Relaxed structures from a DFT study of one Ca atom on free-standing pristine monolayer 1H-WSe2

They can include metastable forms and reference structures, such as a clean host or a free molecule. Learned potentials proposed many of the starting structures, and made any amorphous part.

A slab (CaSe54W27), relaxed in r2SCAN+rVV10:
82
Lattice="14.8463 8.5715 0 -14.8463 8.5715 0 0 0 17" pbc="T T F"
Se 1.656 0.957 5.762
Se -6.604 3.811 5.761
Se -3.303 3.802 5.769
Se 0.003 3.802 5.769
Se 3.304 3.811 5.761
Se 6.605 3.814 5.759
Se -11.553 6.674 5.769
Se -8.25 6.669 5.754
Se -4.95 6.665 5.754
Se -1.65 6.66 5.759
Se 1.65 6.664 5.754
Se 4.95 6.669 5.754
Se 8.254 6.674 5.769
Se 11.554 6.672 5.809
Se -9.895 9.528 5.761
Se -6.596 9.525 5.754
Se -3.298 9.52 5.761
Se -0.002 9.52 5.761
Se 3.296 9.525 5.754
Se 6.595 9.528 5.761
Se 9.89 9.528 5.762
Se 13.196 9.516 5.81
Se -4.94 12.383 5.769
Se -1.65 12.373 5.762
Se 1.64 12.383 5.769
Se 4.942 12.385 5.759
Se -0.007 15.243 5.809
W 0.037 1.909 7.442
W 3.302 1.907 7.429
W -8.254 4.768 7.421
W -4.953 4.767 7.424
W -1.65 4.76 7.43
W 1.653 4.766 7.424
W 4.955 4.768 7.421
W 8.25 4.764 7.43
W -13.176 7.65 7.442
W -9.892 7.621 7.424
W -6.599 7.619 7.418
W -3.301 7.612 7.421
W 0.001 7.612 7.421
W 3.299 7.619 7.418
W 6.592 7.621 7.424
W 9.877 7.65 7.442
W -8.241 10.479 7.421
W -4.951 10.471 7.424
W -1.65 10.473 7.429
W 1.651 10.471 7.424
W 4.941 10.479 7.421
W 8.245 10.478 7.429
W 11.509 10.48 7.441
W -3.283 13.301 7.442
W -0.016 13.3 7.442
W 3.297 13.335 7.43
W 13.196 7.619 7.482
Se -1.65 1.008 9.105
Se 1.676 0.968 9.119
Se -6.608 3.819 9.087
Se -3.31 3.825 9.095
Se 0.01 3.825 9.095
Se 3.308 3.819 9.087
Se 6.597 3.81 9.088
Se 11.498 6.64 9.107
Se -11.529 6.668 9.095
Se -8.244 6.669 9.086
Se -4.953 6.669 9.086
Se -1.65 6.668 9.087
Se 1.653 6.669 9.086
Se 4.945 6.669 9.086
Se 8.23 6.668 9.095
Se -9.885 9.527 9.087
Se -6.599 9.52 9.086
Se -3.303 9.512 9.087
Se 0.003 9.512 9.087
Se 3.299 9.52 9.086
Se 6.585 9.527 9.087
Se 9.87 9.54 9.119
Se -4.957 12.365 9.094
Se -1.65 12.35 9.119
Se 1.658 12.365 9.095
Se 4.949 12.381 9.087
Se 0.048 15.21 9.106
Ca 13.198 7.621 11.246

A slab (CaSe54W27), relaxed in r2SCAN+rVV10:
82
Lattice="14.8463 8.5715 0 -14.8463 8.5715 0 0 0 17" pbc="T T F"
Se 3.297 9.521 5.75
Se -1.654 0.954 5.796
Se 1.652 0.953 5.792
Se -6.607 3.815 5.754
Se -3.307 3.814 5.755
Se -0.001 3.804 5.773
Se 3.305 3.815 5.756
Se 6.604 3.814 5.753
Se -11.556 6.673 5.772
Se -8.255 6.672 5.757
Se -4.953 6.67 5.751
Se -1.651 6.66 5.758
Se 1.65 6.659 5.758
Se 4.952 6.67 5.751
Se 8.253 6.672 5.758
Se 11.553 6.672 5.773
Se -9.892 9.529 5.759
Se -6.597 9.528 5.75
Se -3.299 9.521 5.751
Se -0.001 9.518 5.753
Se 6.594 9.527 5.751
Se 9.89 9.529 5.756
Se -4.941 12.386 5.757
Se -1.652 12.375 5.758
Se 1.649 12.375 5.76
Se 4.941 12.385 5.756
Se 0 15.237 5.788
W -3.336 1.927 7.425
W 0.003 1.921 7.449
W 3.328 1.925 7.425
W -8.256 4.766 7.418
W -4.956 4.768 7.418
W -1.662 4.759 7.428
W 1.657 4.759 7.428
W 4.955 4.768 7.419
W 8.253 4.763 7.419
W -9.898 7.624 7.428
W -6.6 7.624 7.416
W -3.302 7.619 7.416
W 0 7.616 7.419
W 3.3 7.619 7.416
W 6.598 7.623 7.416
W 9.895 7.63 7.428
W -8.239 10.481 7.418
W -4.947 10.476 7.416
W -1.651 10.467 7.418
W 1.65 10.466 7.418
W 4.944 10.476 7.416
W 8.239 10.48 7.418
W -3.296 13.332 7.429
W -0.003 13.305 7.425
W 3.297 13.334 7.428
W -1.658 16.178 7.45
W 1.658 16.182 7.451
Se -1.689 0.975 9.088
Se 1.687 0.972 9.094
Se -6.609 3.815 9.081
Se -3.319 3.828 9.094
Se -0.001 3.834 9.103
Se 3.316 3.829 9.093
Se 6.606 3.814 9.082
Se -11.53 6.657 9.105
Se -8.243 6.668 9.083
Se -4.954 6.674 9.08
Se -1.655 6.671 9.082
Se 1.653 6.67 9.083
Se 4.952 6.673 9.08
Se 8.242 6.669 9.082
Se 11.527 6.657 9.103
Se -9.875 9.532 9.09
Se -6.593 9.526 9.081
Se -3.302 9.518 9.081
Se -0.001 9.517 9.082
Se 3.3 9.519 9.081
Se 6.591 9.525 9.08
Se 9.872 9.533 9.093
Se -4.95 12.377 9.084
Se -1.657 12.358 9.091
Se 1.655 12.358 9.088
Se 4.949 12.376 9.084
Se 0 15.199 9.102
Ca -0.012 0.022 11.25

A slab (CaSe54W27), relaxed in r2SCAN+rVV10:
82
Lattice="14.8463 8.5715 0 -14.8463 8.5715 0 0 0 17" pbc="T T F"
Se -1.622 0.945 5.812
Se -6.582 3.801 5.763
Se -3.287 3.802 5.764
Se 0.02 3.788 5.812
Se 3.325 3.802 5.764
Se -1.633 6.646 5.771
Se 1.672 6.646 5.771
Se -8.235 6.659 5.76
Se -4.934 6.656 5.763
Se 4.972 6.657 5.763
Se 8.273 6.659 5.76
Se -13.185 9.517 5.813
Se -9.885 9.519 5.771
Se -6.581 9.515 5.756
Se -3.281 9.51 5.755
Se 0.019 9.505 5.76
Se 3.319 9.51 5.755
Se 6.619 9.515 5.755
Se 9.923 9.519 5.771
Se -8.226 12.373 5.763
Se -4.927 12.37 5.755
Se -1.63 12.365 5.763
Se 1.667 12.365 5.763
Se 4.965 12.37 5.756
Se -3.271 15.229 5.772
Se 0.019 15.218 5.764
Se 3.309 15.228 5.771
W -3.3 1.924 7.444
W -4.932 4.752 7.431
W -1.667 4.751 7.444
W 1.706 4.752 7.444
W 4.97 4.753 7.431
W -9.88 7.608 7.432
W -6.585 7.613 7.423
W -3.284 7.612 7.426
W 0.019 7.606 7.432
W 3.322 7.613 7.426
W 6.623 7.613 7.423
W 9.917 7.608 7.432
W -11.506 10.496 7.444
W -8.223 10.466 7.426
W -4.93 10.465 7.42
W -1.633 10.457 7.423
W 1.67 10.457 7.423
W 4.968 10.465 7.42
W 8.261 10.466 7.426
W -6.572 13.325 7.423
W -3.283 13.316 7.426
W 0.018 13.319 7.431
W 3.32 13.316 7.426
W 6.61 13.324 7.423
W -1.614 16.146 7.444
W 1.653 16.144 7.444
W 0.018 1.893 7.486
Se -3.308 3.814 9.122
Se 3.346 3.814 9.122
Se 0.019 3.854 9.111
Se -8.227 6.654 9.089
Se -4.938 6.665 9.088
Se -1.64 6.67 9.096
Se 1.679 6.67 9.096
Se 4.976 6.665 9.089
Se 8.265 6.655 9.09
Se -13.129 9.484 9.109
Se -9.86 9.513 9.097
Se -6.575 9.515 9.088
Se -3.284 9.515 9.088
Se 0.019 9.514 9.09
Se 3.322 9.515 9.088
Se 6.613 9.515 9.088
Se 9.898 9.513 9.096
Se 13.167 9.484 9.111
Se -8.217 12.373 9.089
Se -4.93 12.365 9.088
Se -1.635 12.357 9.089
Se 1.672 12.357 9.089
Se 4.968 12.365 9.088
Se 8.255 12.372 9.088
Se -3.289 15.21 9.096
Se 0.019 15.195 9.123
Se 3.327 15.21 9.097
Ca 0.02 1.892 11.245

A slab (CaSe54W27), relaxed in r2SCAN+rVV10:
82
Lattice="14.8463 8.5715 0 -14.8463 8.5715 0 0 0 17" pbc="T T F"
Se 10.96 6.929 6.041
Se -6.6 3.848 7.024
Se 4.903 6.631 7.009
Se 8.092 6.595 6.975
Se -4.939 6.722 7.016
Se -1.638 6.678 7.047
Se 1.637 6.661 7.033
Se 3.306 9.525 7.017
Se 6.59 9.534 6.994
Se 9.968 9.693 7.028
Se -3.259 3.845 7.089
Se 3.276 3.761 7.12
Se -8.25 6.689 7.066
Se -6.62 9.536 7.066
Se -3.292 9.579 7.076
Se -0.026 9.577 7.052
Se -8.28 12.338 7.064
Se -4.934 12.342 7.093
Se 1.671 12.4 7.149
Se 4.942 12.413 7.069
Se -1.614 12.607 7.06
Se -0.002 3.75 7.17
Se -11.536 6.698 7.21
Se -9.937 9.524 7.153
Se 1.612 0.933 7.321
Se 0.122 15.25 7.49
Se 13.179 9.298 7.584
W -2.329 15.118 7.742
W 9.817 7.626 8.456
W -8.226 4.773 8.717
W -4.952 4.84 8.686
W 4.938 4.768 8.727
W -6.586 7.631 8.715
W -3.289 7.649 8.704
W 0.006 7.646 8.699
W 3.301 7.619 8.683
W 6.542 7.62 8.659
W 1.682 10.437 8.717
W 4.967 10.469 8.688
W 8.241 10.484 8.669
W -6.611 13.299 8.702
W -1.642 4.823 8.771
W 1.662 4.814 8.758
W -9.825 7.611 8.809
W -4.981 10.448 8.762
W -8.249 10.471 8.766
W -1.649 10.545 8.758
W 3.347 13.315 8.815
W 3.305 1.919 8.869
W -3.355 2.062 8.866
W -3.348 13.067 8.895
W 0.096 13.209 8.945
W 0.048 2.013 9.006
W -12.994 7.64 9.051
Se 11.443 6.644 10.053
Ca 13.742 7.941 10.07
Se -6.573 3.804 10.349
Se 8.256 6.7 10.258
Se 6.61 9.51 10.34
Se 9.855 9.467 10.308
Se 6.586 3.834 10.394
Se 3.319 3.885 10.45
Se -3.373 4.013 10.433
Se -8.158 6.64 10.421
Se -4.935 6.712 10.375
Se -1.639 6.745 10.391
Se 1.664 6.735 10.382
Se 4.948 6.686 10.365
Se -6.61 9.491 10.424
Se -3.288 9.52 10.394
Se -0.001 9.519 10.379
Se 3.345 9.49 10.364
Se 5.031 12.33 10.403
Se 0.044 4.009 10.506
Se -9.839 9.531 10.482
Se 1.789 12.201 10.48
Se -5.092 12.306 10.512
Se 1.721 1.029 10.648
Se -11.313 6.605 10.569
Se -1.63 12.301 10.568
Se -1.762 1.66 10.948
Se 0.579 14.822 10.959
